Relaxed structures: Cmcm VB(010) on Cmcm V2B3(010)

1 cell of VB(010) on 1 of V2B3(010), with [001] along [001]; the film is strained by +0.4% and −0.4% in the plane and +0.1% along its normal. The learned potential PET-MAD placed the film on the substrate, for up to three pairs of terminations. DFT then relaxed up to 6 Å on each side of the interface, with the rest of the substrate held and the rest of the film rigid, and the same atoms of each slab alone.

The interface (18 B and 14 V atoms), relaxed in r2SCAN+rVV10:
32
Lattice="2.9681 0 0 0 3.0202 0 0 0 43.2" pbc="T T F"
V 0.743 1.508 7.416
B 2.229 3.015 7.926
B 0.743 3.02 8.895
V 2.226 1.511 9.802
B 0.742 3.019 10.628
B 2.226 0 11.485
V 0.742 1.51 12.347
B 2.226 0 13.21
B 0.742 0 14.15
V 2.226 1.51 14.812
V 0.742 0 16.457
B 2.226 1.51 17.119
B 0.742 1.51 18.059
V 2.226 0 18.923
B 0.742 1.51 19.778
B 2.226 1.511 20.638
V 0.742 0.001 21.492
B 2.226 1.511 22.359
B 0.742 1.511 23.289
V 2.226 0.001 23.953
V 0.742 1.512 25.592
B 2.226 0.002 26.265
B 0.743 0.002 27.273
V 2.227 1.512 27.942
V 0.742 0.003 29.58
B 2.226 1.513 30.261
B 0.742 1.513 31.268
V 2.227 0.003 31.935
V 0.744 1.512 33.571
B 2.226 0.002 34.256
B 0.742 3.019 35.261
V 2.226 1.512 35.828

The slab of Cmcm V2B3(010) alone (12 B and 8 V atoms), relaxed in r2SCAN+rVV10:
20
Lattice="2.9681 0 0 0 3.0202 0 0 0 30.24" pbc="T T F"
V 0.743 1.508 6.904
B 2.229 3.015 7.415
B 0.743 3.02 8.383
V 2.226 1.511 9.29
B 0.742 3.019 10.116
B 2.226 0 10.974
V 0.742 1.51 11.835
B 2.226 0 12.698
B 0.742 0 13.638
V 2.226 1.51 14.301
V 0.742 0 15.945
B 2.226 1.51 16.607
B 0.742 1.51 17.548
V 2.226 0 18.411
B 0.742 1.51 19.274
B 2.226 1.51 20.135
V 0.742 0 20.979
B 2.226 1.51 21.889
B 0.742 1.51 22.816
V 2.226 0 23.392

The strained slab of Cmcm VB(010) alone (6 B and 6 V atoms), relaxed in r2SCAN+rVV10:
12
Lattice="2.9681 0 0 0 3.0202 0 0 0 24" pbc="T T F"
V 0.743 1.514 6.878
B 2.227 0.004 7.492
B 0.743 0.004 8.489
V 2.227 1.514 9.169
V 0.743 0.004 10.827
B 2.227 1.514 11.497
B 0.743 1.514 12.504
V 2.227 0.005 13.171
V 0.744 1.514 14.807
B 2.226 0.004 15.492
B 0.743 0.001 16.498
V 2.226 1.514 17.064
